Relaxed surfaces of TmCuAs2 (I4/mmm)

Miller indices refer to the conventional cell with roughly a = 3.8 Å, c = 19.7 Å. A slab's termination, or an adsorbate's site, needn't be the most stable one. Unless it was free, the lattice is the bulk crystal's, which may come from another functional.

A (114) slab (12 As, 6 Cu and 6 Tm atoms), relaxed in RPBE:
24
Lattice="5.525 0 0 2.7625 11.3848 0 0 0 20.9641" pbc="T T F"
As 5.525 5.699 7.484
Tm 2.763 6.632 8.142
As 4.013 9.361 8.081
As 7.037 9.361 8.081
As 5.525 1.569 8.244
Cu 1.279 3.685 8.161
Cu 4.246 3.685 8.161
Tm 2.762 0.595 8.284
As 2.762 4.388 9.968
Cu 1.269 2.341 10.482
Cu 4.256 2.341 10.482
Tm 5.525 5.353 10.485
As 4.144 8.033 10.482
As 6.906 8.033 10.482
Tm 2.762 10.713 10.479
As 2.763 0.293 10.997
As 5.525 3.113 12.72
Tm 2.763 4.086 12.68
Cu 1.279 0.996 12.803
Cu 4.246 0.996 12.803
Tm 5.525 9.434 12.822
As 4.275 6.705 12.883
As 6.775 6.706 12.883
As 2.762 10.368 13.48

A (114) slab with H added as an adsorbate (12 As, 6 Cu, 1 H and 6 Tm atoms), relaxed in RPBE with the first 15 atoms held:
25
Lattice="5.525 0 0 2.7625 11.3848 0 0 0 20.9641" pbc="T T F"
As 5.525 5.699 6.234
As 4.013 9.361 6.831
As 7.037 9.361 6.831
Cu 1.279 3.685 6.911
Cu 4.246 3.685 6.911
Tm 2.763 6.632 6.892
Tm 2.763 0.595 7.034
As 5.525 1.569 6.994
As 2.763 4.388 8.718
Cu 1.269 2.341 9.232
Cu 4.256 2.341 9.232
Tm 5.525 5.353 9.235
As 4.144 8.033 9.232
As 6.906 8.033 9.232
Tm 2.763 10.713 9.229
As 2.763 0.284 9.726
As 5.525 3.084 11.345
Tm 2.763 3.943 11.459
As 4.008 6.734 11.638
As 7.041 6.734 11.638
Tm 5.524 9.426 11.563
Cu 1.421 1.062 11.79
Cu 4.104 1.062 11.789
As 2.763 10.443 12.161
H 2.762 1.879 12.513

A (114) slab with H added as an adsorbate (12 As, 6 Cu, 1 H and 6 Tm atoms), relaxed in RPBE with the first 15 atoms held:
25
Lattice="5.525 0 0 2.7625 11.3848 0 0 0 20.9641" pbc="T T F"
As 5.525 5.699 6.234
As 4.013 9.361 6.831
As 7.037 9.361 6.831
Cu 1.279 3.685 6.911
Cu 4.246 3.685 6.911
Tm 2.763 6.632 6.892
Tm 2.762 0.595 7.034
As 5.525 1.569 6.994
As 2.762 4.388 8.718
Cu 1.269 2.341 9.232
Cu 4.256 2.341 9.232
Tm 5.525 5.353 9.235
As 4.144 8.033 9.232
As 6.906 8.033 9.232
Tm 2.762 10.713 9.229
As 2.765 0.261 9.748
Tm 2.748 3.986 11.449
Cu 1.278 0.94 11.549
As 5.521 3.052 11.467
Cu 4.241 0.939 11.557
As 6.931 6.656 11.638
Tm 5.548 9.344 11.584
As 4.056 6.545 11.874
As 2.759 10.315 12.231
H 3.999 5.593 13.145

A (114) slab with CH3 added as an adsorbate (12 As, 1 C, 6 Cu, 3 H and 6 Tm atoms), relaxed in RPBE with the first 15 atoms held:
28
Lattice="5.525 0 0 2.7625 11.3848 0 0 0 20.9641" pbc="T T F"
As 5.525 5.699 6.234
As 4.013 9.361 6.831
As 7.037 9.361 6.831
Cu 1.279 3.685 6.911
Cu 4.246 3.685 6.911
Tm 2.763 6.632 6.892
Tm 2.762 0.595 7.034
As 5.525 1.569 6.994
As 2.762 4.388 8.718
Cu 1.269 2.341 9.232
Cu 4.256 2.341 9.232
Tm 5.525 5.353 9.235
As 4.144 8.033 9.232
As 6.906 8.033 9.232
Tm 2.762 10.713 9.229
As 2.765 0.265 9.75
Tm 2.786 3.999 11.439
As 5.536 3.056 11.46
Cu 1.291 0.942 11.562
Cu 4.252 0.938 11.557
As 4.094 6.677 11.635
Tm 5.532 9.332 11.571
As 7.043 6.582 11.95
As 2.779 10.316 12.231
C 1.576 5.754 13.832
H 2.022 4.741 13.899
H 6.068 5.678 14.192
H 2.165 6.422 14.471

A (114) slab with CH3 added as an adsorbate (12 As, 1 C, 6 Cu, 3 H and 6 Tm atoms), relaxed in RPBE with the first 15 atoms held:
28
Lattice="5.525 0 0 2.7625 11.3848 0 0 0 20.9641" pbc="T T F"
As 5.525 5.699 6.234
As 4.013 9.361 6.831
As 7.037 9.361 6.831
Cu 1.279 3.685 6.911
Cu 4.246 3.685 6.911
Tm 2.763 6.632 6.892
Tm 2.762 0.595 7.034
As 5.525 1.569 6.994
As 2.762 4.388 8.718
Cu 1.269 2.341 9.232
Cu 4.256 2.341 9.232
Tm 5.525 5.353 9.235
As 4.144 8.033 9.232
As 6.906 8.033 9.232
Tm 2.762 10.713 9.229
As 2.762 0.312 9.738
As 5.524 3.093 11.305
Tm 2.762 3.954 11.485
As 4.28 6.704 11.647
As 6.769 6.704 11.647
Tm 5.524 9.461 11.55
Cu 1.44 1.099 11.801
Cu 4.09 1.096 11.795
As 2.764 10.444 12.15
C 2.76 2.029 13.417
H 2.764 3.097 13.743
H 1.883 1.606 13.939
H 3.638 1.601 13.932
